Relaxed structures: In0.5Ga0.5P/In0.625Al0.25Ga0.125P on GaAs(001)

Each layer is strained to the substrate's lattice, and an alloy is one quasirandom cell.

A superlattice of the two layers (Al7Ga16In25P48), relaxed in r2SCAN:
96
Lattice="7.9917 0 0 0 7.9917 0 0 0 34.3695" pbc="T T T"
Ga 4.022 4.026 0.58
Ga 7.958 4.034 0.582
Ga 4.03 7.951 0.563
In 7.961 7.958 0.582
P 1.997 4.001 1.839
P 2.115 0.002 1.934
P 5.986 4.098 1.949
P 5.877 7.882 2.045
In 2.044 2.037 3.43
In 5.956 2.027 3.432
In 2.034 5.963 3.43
Ga 5.95 5.955 3.425
P 7.879 5.992 4.787
P 0.005 1.991 4.908
P 4.104 5.887 4.913
P 4 2.11 5.034
Ga 4.037 4.037 6.398
In 7.957 4.03 6.386
In 7.948 7.949 6.39
In 4.032 7.959 6.392
P 2.107 4.105 7.767
P 5.889 4.001 7.882
P 1.995 7.881 7.876
P 5.989 0.006 7.991
In 2.034 2.027 9.24
Ga 2.039 5.961 9.23
Ga 5.96 5.97 9.245
Ga 5.953 2.032 9.261
P 0.003 5.894 10.5
P 7.885 2.102 10.608
P 4 5.999 10.622
P 4.1 1.986 10.73
Ga 4.026 4.026 11.976
Ga 7.955 4.035 11.953
Ga 4.036 7.953 12.031
In 7.962 7.959 11.986
P 1.99 4 13.215
P 5.995 4.101 13.33
P 2.093 0.003 13.375
P 5.909 7.885 13.489
In 2.016 2.063 14.838
In 5.981 2.055 14.842
In 2.012 5.937 14.836
Ga 5.978 5.932 14.834
P 7.882 5.885 16.247
P 4.104 5.874 16.279
P 0.004 2.101 16.369
P 3.997 2.116 16.4
Al 7.959 4.03 17.734
In 4.035 7.955 17.732
In 7.952 7.953 17.724
Ga 4.035 4.033 17.767
P 1.993 4.107 19.041
P 6.006 4.001 19.157
P 1.996 7.884 19.197
P 5.996 0.003 19.316
In 1.996 2.034 20.546
Ga 1.997 5.96 20.536
Al 5.996 5.968 20.546
Al 5.995 2.029 20.557
P 0 5.979 21.854
P 3.997 5.979 21.852
P 4.105 2.005 21.963
P 7.881 2.004 21.966
In 4.03 4.029 23.459
In 7.956 4.029 23.459
In 4.029 7.952 23.463
In 7.956 7.951 23.465
P 1.997 3.995 24.928
P 1.996 0.002 24.971
P 5.994 4.106 25.044
P 5.992 7.882 25.088
In 1.996 2.026 26.491
In 5.996 2.025 26.49
In 1.994 5.968 26.488
Al 5.995 5.965 26.486
P 4.104 5.909 27.912
P 7.879 5.897 27.922
P 0.001 2.091 28.043
P 3.996 2.086 28.031
Ga 4.027 4.035 29.37
Al 7.96 4.031 29.392
In 4.032 7.957 29.415
In 7.954 7.954 29.416
P 2.012 4.106 30.669
P 5.977 4.002 30.779
P 1.998 7.887 30.89
P 5.993 0.004 31.007
In 2.018 2.06 32.205
Al 5.975 2.057 32.21
Ga 2.018 5.934 32.192
Al 5.979 5.942 32.198
P 0 5.881 33.481
P 7.883 2.113 33.591
P 4 5.966 33.554
P 4.106 2.013 33.665
